Relaxed structures: P6/mmm SrPd5(10-10) on Fm-3m CaO(100)

4 cells of SrPd5(10-10) on 8 of CaO(100), with [1-21-3] along [011]; the film is strained by +1.2% and −4.0% in the plane and +2.1% along its normal. The learned potential PET-MAD placed the film on the substrate, for up to three pairs of terminations. DFT then relaxed up to 6 Å on each side of the interface, with the rest of the substrate held and the rest of the film rigid, and the same atoms of each slab alone.

The interface (64 Ca, 64 O, 60 Pd and 12 Sr atoms), relaxed in r2SCAN+rVV10:
200
Lattice="-6.7783 0 0 -3.3892 -13.5567 0 0 0 44.8" pbc="T T F"
Ca -8.472 -11.865 6.66
Ca -5.083 -11.865 6.66
O -6.779 -10.171 6.691
O -3.39 -10.171 6.691
Ca -8.472 -8.476 6.66
Ca -5.083 -8.476 6.66
O -6.779 -6.781 6.691
O -3.39 -6.781 6.691
Ca -5.083 -5.087 6.66
Ca -1.694 -5.087 6.66
O -6.779 -3.392 6.691
O -3.39 -3.392 6.691
Ca -5.083 -1.698 6.66
Ca -1.694 -1.698 6.66
O -3.39 -0.003 6.691
O -0.001 -0.003 6.691
O -8.474 -11.862 9.036
O -5.085 -11.862 9.036
Ca -6.778 -10.169 9.026
Ca -3.389 -10.169 9.026
O -8.474 -8.473 9.036
O -5.085 -8.473 9.036
Ca -6.778 -6.779 9.026
Ca -3.389 -6.779 9.026
O -5.085 -5.084 9.036
O -1.695 -5.084 9.036
Ca -6.778 -3.39 9.026
Ca -3.389 -3.39 9.026
O -5.085 -1.695 9.036
O -1.695 -1.695 9.036
Ca -6.778 -0.001 9.026
Ca -3.389 -0.001 9.026
Ca -8.473 -11.862 11.417
Ca -5.084 -11.862 11.417
O -6.778 -10.167 11.417
O -3.389 -10.167 11.417
Ca -8.473 -8.473 11.417
Ca -5.084 -8.473 11.417
O -6.778 -6.778 11.417
O -3.389 -6.778 11.417
Ca -5.084 -5.084 11.417
Ca -1.695 -5.084 11.417
O -6.778 -3.389 11.417
O -3.389 -3.389 11.417
Ca -5.084 -1.695 11.417
Ca -1.695 -1.695 11.417
O -3.389 0 11.417
O 0 0 11.417
O -8.473 -11.862 13.814
O -5.084 -11.862 13.814
Ca -6.778 -10.167 13.814
Ca -3.389 -10.167 13.814
O -8.473 -8.473 13.814
O -5.084 -8.473 13.814
Ca -6.778 -6.778 13.814
Ca -3.389 -6.778 13.814
O -5.084 -5.084 13.814
O -1.695 -5.084 13.814
Ca -6.778 -3.389 13.814
Ca -3.389 -3.389 13.814
O -5.084 -1.695 13.814
O -1.695 -1.695 13.814
Ca -3.389 0 13.814
Ca 0 0 13.814
Ca -8.473 -11.862 16.21
Ca -5.084 -11.862 16.21
O -6.778 -10.167 16.21
O -3.389 -10.167 16.21
Ca -8.473 -8.473 16.21
Ca -5.084 -8.473 16.21
O -6.778 -6.778 16.21
O -3.389 -6.778 16.21
Ca -5.084 -5.084 16.21
Ca -1.695 -5.084 16.21
O -6.778 -3.389 16.21
O -3.389 -3.389 16.21
Ca -5.084 -1.695 16.21
Ca -1.695 -1.695 16.21
O -3.389 0 16.21
O 0 0 16.21
O -8.473 -11.862 18.607
O -5.084 -11.862 18.607
Ca -6.778 -10.167 18.607
Ca -3.389 -10.167 18.607
O -8.473 -8.473 18.607
O -5.084 -8.473 18.607
Ca -6.778 -6.778 18.607
Ca -3.389 -6.778 18.607
O -5.084 -5.084 18.607
O -1.695 -5.084 18.607
Ca -6.778 -3.389 18.607
Ca -3.389 -3.389 18.607
O -5.084 -1.695 18.607
O -1.695 -1.695 18.607
Ca -3.389 0 18.607
Ca 0 0 18.607
O -6.8 -13.55 20.982
Ca -8.485 -11.848 20.982
Ca -5.099 -11.85 20.988
O -6.779 -10.166 21.001
O -3.39 -10.166 20.983
Ca -8.459 -8.483 20.989
Ca -5.074 -8.485 20.982
O -6.757 -6.782 20.983
O -3.375 -6.774 21.015
Ca -5.067 -5.09 20.99
Ca -1.682 -5.081 20.998
O -6.792 -3.381 21.01
O -3.376 -3.395 21.01
Ca -5.101 -1.685 20.989
Ca -1.708 -1.695 20.999
O -0.015 -0.002 21.014
Ca -6.84 -13.496 23.317
O -5.111 -11.849 23.254
Ca -3.391 -10.165 23.343
O -8.448 -8.481 23.255
Ca -6.719 -6.835 23.318
O -5.064 -5.104 23.283
O -5.104 -1.67 23.28
O -8.492 -11.835 23.356
O -5.067 -8.496 23.356
O -1.638 -5.074 23.374
Ca -3.453 -3.426 23.404
Ca -6.714 -3.346 23.404
O -1.754 -1.699 23.377
Ca -6.779 -10.166 23.546
Ca -3.294 -6.763 23.452
Ca -0.096 -0.012 23.453
Pd -7.562 -5.195 25.44
Pd -2.623 -1.569 25.445
Pd -8.885 -11.969 25.491
Pd -4.685 -8.346 25.492
Pd -5.065 -5.74 26.19
Pd -5.112 -1.011 26.205
Pd -4.44 -10.966 26.276
Pd -2.348 -9.347 26.271
Pd -6.533 -12.714 26.406
Pd -7.033 -7.596 26.413
Pd -2.838 -4.102 26.459
Pd -7.338 -2.657 26.454
Pd -4.063 -13.517 26.829
Pd -2.73 -6.799 26.831
Pd -6.785 -10.156 27.042
Pd -5.088 -3.378 27.321
Pd -5.424 -11.854 28.662
Sr -8.895 -11.838 28.659
Pd -8.149 -8.462 28.662
Sr -4.676 -8.48 28.66
Pd -3.873 -5.233 28.675
Sr -7.282 -5.147 28.665
Sr -2.9 -1.609 28.666
Pd -6.314 -1.529 28.677
Pd -6.787 -10.158 30.203
Pd -5.091 -3.38 30.183
Pd -4.236 -13.529 30.313
Pd -2.559 -6.786 30.311
Pd -6.576 -12.7 31.037
Pd -4.457 -11.007 31.039
Pd -2.339 -9.311 31.037
Pd -6.999 -7.617 31.039
Pd -4.881 -5.922 31.037
Pd -2.763 -4.228 31.039
Pd -0.645 -2.533 31.037
Pd -5.304 -0.839 31.039
Pd -8.907 -11.853 31.834
Pd -4.67 -8.464 31.834
Pd -7.212 -5.074 31.834
Pd -2.976 -1.685 31.834
Pd -7.634 -13.546 33.399
Sr -4.249 -13.54 33.396
Sr -6.791 -10.151 33.396
Pd -3.398 -10.157 33.399
Pd -5.94 -6.768 33.399
Sr -2.554 -6.761 33.396
Sr -5.096 -3.372 33.396
Pd -1.703 -3.379 33.399
Pd -8.905 -11.853 34.941
Pd -4.669 -8.463 34.941
Pd -7.211 -5.074 34.941
Pd -2.974 -1.685 34.941
Pd -6.575 -12.7 35.778
Pd -4.457 -11.005 35.774
Pd -2.339 -9.31 35.778
Pd -6.999 -7.616 35.774
Pd -4.88 -5.921 35.778
Pd -2.762 -4.226 35.774
Pd -0.644 -2.532 35.778
Pd -5.304 -0.837 35.774
Pd -4.247 -13.547 36.588
Pd -6.788 -10.158 36.588
Pd -2.552 -6.769 36.588
Pd -5.094 -3.379 36.588
Sr -8.908 -11.846 37.981
Sr -4.671 -8.457 37.981
Sr -7.213 -5.067 37.981
Sr -2.976 -1.678 37.981
Pd -5.517 -11.85 38.163
Pd -8.059 -8.461 38.163
Pd -3.823 -5.072 38.163
Pd -6.364 -1.683 38.163

The strained slab of P6/mmm SrPd5(10-10) alone (60 Pd and 12 Sr atoms), relaxed in r2SCAN+rVV10:
72
Lattice="-6.7783 0 0 -3.3892 -13.5567 0 0 0 25.6" pbc="T T F"
Pd -9.015 -11.942 6.567
Pd -4.571 -8.372 6.568
Pd -7.323 -5.165 6.564
Pd -2.874 -1.593 6.566
Pd -6.65 -12.647 7.307
Pd -4.493 -10.923 7.28
Pd -9.093 -9.392 7.282
Pd -6.936 -7.667 7.304
Pd -4.958 -5.867 7.307
Pd -2.799 -4.144 7.28
Pd -7.397 -2.615 7.281
Pd -5.239 -0.889 7.304
Pd -4.249 -13.547 7.632
Pd -2.558 -6.768 7.632
Pd -6.792 -10.156 8.12
Pd -5.097 -3.377 8.123
Sr -8.956 -11.888 9.582
Pd -5.459 -11.927 9.589
Pd -8.124 -8.384 9.589
Sr -4.631 -8.42 9.582
Sr -7.262 -5.11 9.581
Pd -3.764 -5.149 9.589
Pd -6.429 -1.605 9.589
Sr -2.935 -1.641 9.582
Pd -6.792 -10.156 11.077
Pd -5.097 -3.377 11.077
Pd -4.25 -13.545 11.254
Pd -2.555 -6.766 11.254
Pd -6.58 -12.697 11.948
Pd -2.344 -9.308 11.948
Pd -4.886 -5.919 11.948
Pd -0.649 -2.53 11.948
Pd -4.462 -11.004 11.95
Pd -7.004 -7.614 11.95
Pd -2.767 -4.225 11.95
Pd -5.309 -0.836 11.95
Pd -8.911 -11.85 12.746
Pd -4.675 -8.461 12.746
Pd -7.217 -5.072 12.746
Pd -2.98 -1.683 12.746
Pd -7.639 -13.543 14.31
Sr -4.253 -13.537 14.307
Pd -3.402 -10.154 14.31
Sr -6.795 -10.148 14.307
Pd -5.944 -6.765 14.31
Sr -2.559 -6.759 14.307
Sr -5.101 -3.369 14.307
Pd -1.708 -3.376 14.31
Pd -8.91 -11.85 15.852
Pd -4.673 -8.461 15.852
Pd -7.215 -5.071 15.852
Pd -2.979 -1.682 15.852
Pd -6.58 -12.697 16.689
Pd -4.462 -11.002 16.685
Pd -2.343 -9.307 16.689
Pd -7.003 -7.613 16.685
Pd -4.885 -5.918 16.689
Pd -2.767 -4.224 16.685
Pd -0.649 -2.529 16.689
Pd -5.309 -0.835 16.685
Pd -4.251 -13.544 17.499
Pd -6.793 -10.155 17.499
Pd -2.557 -6.766 17.499
Pd -5.098 -3.377 17.499
Sr -8.912 -11.843 18.892
Sr -4.676 -8.454 18.892
Sr -7.218 -5.065 18.892
Sr -2.981 -1.675 18.892
Pd -5.522 -11.848 19.074
Pd -8.064 -8.458 19.074
Pd -3.827 -5.069 19.074
Pd -6.369 -1.68 19.074

The interface (64 Ca, 64 O, 60 Pd and 12 Sr atoms), relaxed in r2SCAN+rVV10:
200
Lattice="-6.7783 0 0 -3.3892 -13.5567 0 0 0 44.8" pbc="T T F"
Ca -8.472 -11.865 6.617
Ca -5.083 -11.865 6.617
O -6.779 -10.171 6.648
O -3.39 -10.171 6.648
Ca -8.472 -8.476 6.617
Ca -5.083 -8.476 6.617
O -6.779 -6.781 6.648
O -3.39 -6.781 6.648
Ca -5.083 -5.087 6.617
Ca -1.694 -5.087 6.617
O -6.779 -3.392 6.648
O -3.39 -3.392 6.648
Ca -5.083 -1.698 6.617
Ca -1.694 -1.698 6.617
O -3.39 -0.003 6.648
O -0.001 -0.003 6.648
O -8.474 -11.862 8.993
O -5.085 -11.862 8.993
Ca -6.778 -10.169 8.983
Ca -3.389 -10.169 8.983
O -8.474 -8.473 8.993
O -5.085 -8.473 8.993
Ca -6.778 -6.779 8.983
Ca -3.389 -6.779 8.983
O -5.085 -5.084 8.993
O -1.695 -5.084 8.993
Ca -6.778 -3.39 8.983
Ca -3.389 -3.39 8.983
O -5.085 -1.695 8.993
O -1.695 -1.695 8.993
Ca -6.778 -0.001 8.983
Ca -3.389 -0.001 8.983
Ca -8.473 -11.862 11.375
Ca -5.084 -11.862 11.375
O -6.778 -10.167 11.375
O -3.389 -10.167 11.375
Ca -8.473 -8.473 11.375
Ca -5.084 -8.473 11.375
O -6.778 -6.778 11.375
O -3.389 -6.778 11.375
Ca -5.084 -5.084 11.375
Ca -1.695 -5.084 11.375
O -6.778 -3.389 11.375
O -3.389 -3.389 11.375
Ca -5.084 -1.695 11.375
Ca -1.695 -1.695 11.375
O -3.389 0 11.375
O 0 0 11.375
O -8.473 -11.862 13.771
O -5.084 -11.862 13.771
Ca -6.778 -10.167 13.771
Ca -3.389 -10.167 13.771
O -8.473 -8.473 13.771
O -5.084 -8.473 13.771
Ca -6.778 -6.778 13.771
Ca -3.389 -6.778 13.771
O -5.084 -5.084 13.771
O -1.695 -5.084 13.771
Ca -6.778 -3.389 13.771
Ca -3.389 -3.389 13.771
O -5.084 -1.695 13.771
O -1.695 -1.695 13.771
Ca -3.389 0 13.771
Ca 0 0 13.771
Ca -8.473 -11.862 16.168
Ca -5.084 -11.862 16.168
O -6.778 -10.167 16.168
O -3.389 -10.167 16.168
Ca -8.473 -8.473 16.168
Ca -5.084 -8.473 16.168
O -6.778 -6.778 16.168
O -3.389 -6.778 16.168
Ca -5.084 -5.084 16.168
Ca -1.695 -5.084 16.168
O -6.778 -3.389 16.168
O -3.389 -3.389 16.168
Ca -5.084 -1.695 16.168
Ca -1.695 -1.695 16.168
O -3.389 0 16.168
O 0 0 16.168
O -8.473 -11.862 18.564
O -5.084 -11.862 18.564
Ca -6.778 -10.167 18.564
Ca -3.389 -10.167 18.564
O -8.473 -8.473 18.564
O -5.084 -8.473 18.564
Ca -6.778 -6.778 18.564
Ca -3.389 -6.778 18.564
O -5.084 -5.084 18.564
O -1.695 -5.084 18.564
Ca -6.778 -3.389 18.564
Ca -3.389 -3.389 18.564
O -5.084 -1.695 18.564
O -1.695 -1.695 18.564
Ca -3.389 0 18.564
Ca 0 0 18.564
Ca -5.058 -11.874 20.936
Ca -5.109 -8.461 20.936
Ca -1.715 -5.081 20.93
O -6.779 -3.389 20.947
Ca -5.064 -1.697 20.93
O -10.133 -13.547 20.963
Ca -8.446 -11.863 20.963
O -6.782 -10.155 20.964
O -3.386 -10.18 20.964
Ca -8.5 -8.472 20.963
O -6.813 -6.787 20.963
O -3.417 -6.774 20.951
Ca -5.109 -5.082 20.956
O -3.389 -3.389 20.954
Ca -1.669 -1.695 20.956
O -3.362 -0.003 20.951
O -5.045 -11.881 23.246
O -5.122 -8.452 23.246
O -1.744 -5.075 23.222
O -5.034 -1.702 23.222
Ca -3.426 -10.214 23.31
Ca -6.741 -10.12 23.31
Ca -3.484 -6.743 23.284
O -5.155 -5.077 23.341
Ca -6.778 -3.388 23.279
O -1.624 -1.7 23.341
Ca -3.294 -0.034 23.284
Ca -10.027 -13.547 23.394
O -8.331 -11.835 23.38
O -8.615 -8.498 23.381
Ca -6.919 -6.786 23.394
Ca -3.389 -3.388 23.377
Pd -4.51 -12.064 25.468
Pd -5.657 -8.268 25.468
Pd -1.923 -5.018 25.471
Pd -4.856 -1.757 25.471
Sr -5.317 -5.082 25.928
Sr -1.462 -1.694 25.928
Sr -7.518 -11.887 26.025
Sr -2.65 -8.445 26.026
Pd -7.431 -6.756 27.135
Pd -6.126 -0.019 27.135
Pd -3.39 -3.388 27.248
Pd -5.085 -10.166 27.265
Pd -3.064 -5.961 27.944
Pd -3.716 -0.815 27.945
Pd -2.79 -11.033 28.014
Pd -7.379 -9.299 28.015
Pd -7.796 -4.253 27.965
Pd -5.762 -2.523 27.964
Pd -4.965 -12.69 28.056
Pd -5.203 -7.643 28.056
Pd -5.43 -5.056 28.895
Pd -1.349 -1.72 28.895
Pd -7.246 -11.854 28.972
Pd -2.923 -8.478 28.973
Pd -8.473 -10.166 30.445
Sr -5.085 -10.166 30.429
Sr -7.59 -6.755 30.39
Pd -4.188 -6.744 30.423
Pd -6.778 -3.387 30.4
Sr -3.39 -3.387 30.428
Sr -5.969 -0.019 30.39
Pd -2.59 -0.03 30.423
Pd -7.203 -11.861 31.995
Pd -2.967 -8.472 31.995
Pd -5.509 -5.083 31.995
Pd -1.272 -1.694 31.995
Pd -4.873 -12.709 32.793
Pd -2.755 -11.014 32.791
Pd -7.415 -9.32 32.793
Pd -5.297 -7.624 32.791
Pd -3.178 -5.931 32.793
Pd -1.06 -4.235 32.791
Pd -5.72 -2.542 32.793
Pd -3.602 -0.846 32.791
Pd -5.086 -10.167 33.572
Pd -7.627 -6.778 33.572
Pd -3.391 -3.389 33.572
Pd -5.933 0 33.572
Pd -3.813 -11.86 35.142
Pd -6.354 -8.471 35.142
Pd -2.118 -5.082 35.142
Pd -4.66 -1.692 35.142
Sr -7.207 -11.854 35.167
Sr -2.971 -8.465 35.167
Sr -5.513 -5.076 35.167
Sr -1.276 -1.687 35.167
Pd -9.32 -13.555 36.819
Pd -5.084 -10.166 36.819
Pd -7.626 -6.777 36.819
Pd -3.389 -3.388 36.819
Pd -4.893 -12.724 37.471
Pd -9.513 -11.002 37.475
Pd -7.435 -9.334 37.471
Pd -5.277 -7.612 37.475
Pd -3.199 -5.945 37.471
Pd -7.819 -4.223 37.475
Pd -5.74 -2.556 37.471
Pd -3.582 -0.834 37.475
Pd -7.204 -11.863 38.206
Pd -2.967 -8.474 38.206
Pd -5.509 -5.085 38.206
Pd -1.273 -1.696 38.206

The strained slab of P6/mmm SrPd5(10-10) alone (60 Pd and 12 Sr atoms), relaxed in r2SCAN+rVV10:
72
Lattice="-6.7783 0 0 -3.3892 -13.5567 0 0 0 25.6" pbc="T T F"
Pd -3.813 -11.859 6.529
Pd -6.355 -8.47 6.529
Pd -2.119 -5.08 6.529
Pd -4.66 -1.691 6.529
Sr -7.206 -11.855 6.71
Sr -2.97 -8.466 6.71
Sr -5.511 -5.077 6.71
Sr -1.275 -1.688 6.71
Pd -5.087 -10.167 8.103
Pd -7.629 -6.778 8.103
Pd -3.392 -3.389 8.103
Pd -5.934 0 8.103
Pd -4.874 -12.709 8.914
Pd -2.756 -11.014 8.915
Pd -7.416 -9.32 8.914
Pd -5.298 -7.624 8.915
Pd -3.179 -5.931 8.914
Pd -1.061 -4.235 8.915
Pd -5.721 -2.541 8.914
Pd -3.603 -0.846 8.915
Pd -7.204 -11.862 9.751
Pd -2.967 -8.473 9.751
Pd -5.509 -5.083 9.751
Pd -1.273 -1.694 9.751
Sr -9.325 -13.552 11.294
Pd -8.475 -10.167 11.294
Sr -5.088 -10.163 11.294
Sr -7.63 -6.774 11.294
Pd -4.239 -6.778 11.294
Pd -6.78 -3.389 11.294
Sr -3.394 -3.384 11.294
Pd -2.544 0 11.294
Pd -7.206 -11.863 12.86
Pd -2.969 -8.473 12.86
Pd -5.511 -5.084 12.86
Pd -1.275 -1.695 12.86
Pd -4.875 -12.71 13.658
Pd -2.757 -11.015 13.656
Pd -7.417 -9.321 13.658
Pd -5.299 -7.626 13.656
Pd -3.181 -5.932 13.658
Pd -1.063 -4.236 13.656
Pd -5.723 -2.543 13.658
Pd -3.604 -0.847 13.656
Pd -5.088 -10.169 14.437
Pd -7.63 -6.779 14.437
Pd -3.393 -3.39 14.437
Pd -5.935 -0.001 14.437
Sr -7.21 -11.855 16.031
Pd -3.815 -11.861 16.006
Pd -6.357 -8.472 16.006
Sr -2.973 -8.466 16.031
Sr -5.515 -5.077 16.031
Pd -2.12 -5.083 16.006
Pd -4.662 -1.694 16.006
Sr -1.279 -1.688 16.031
Pd -5.086 -10.167 17.684
Pd -7.628 -6.778 17.684
Pd -3.392 -3.389 17.684
Pd -5.934 0 17.684
Pd -4.896 -12.725 18.335
Pd -9.516 -11.003 18.34
Pd -7.438 -9.336 18.335
Pd -5.279 -7.614 18.34
Pd -3.201 -5.947 18.335
Pd -7.821 -4.224 18.34
Pd -5.743 -2.557 18.335
Pd -3.585 -0.835 18.34
Pd -7.206 -11.864 19.071
Pd -2.97 -8.475 19.071
Pd -5.512 -5.086 19.071
Pd -1.275 -1.697 19.071
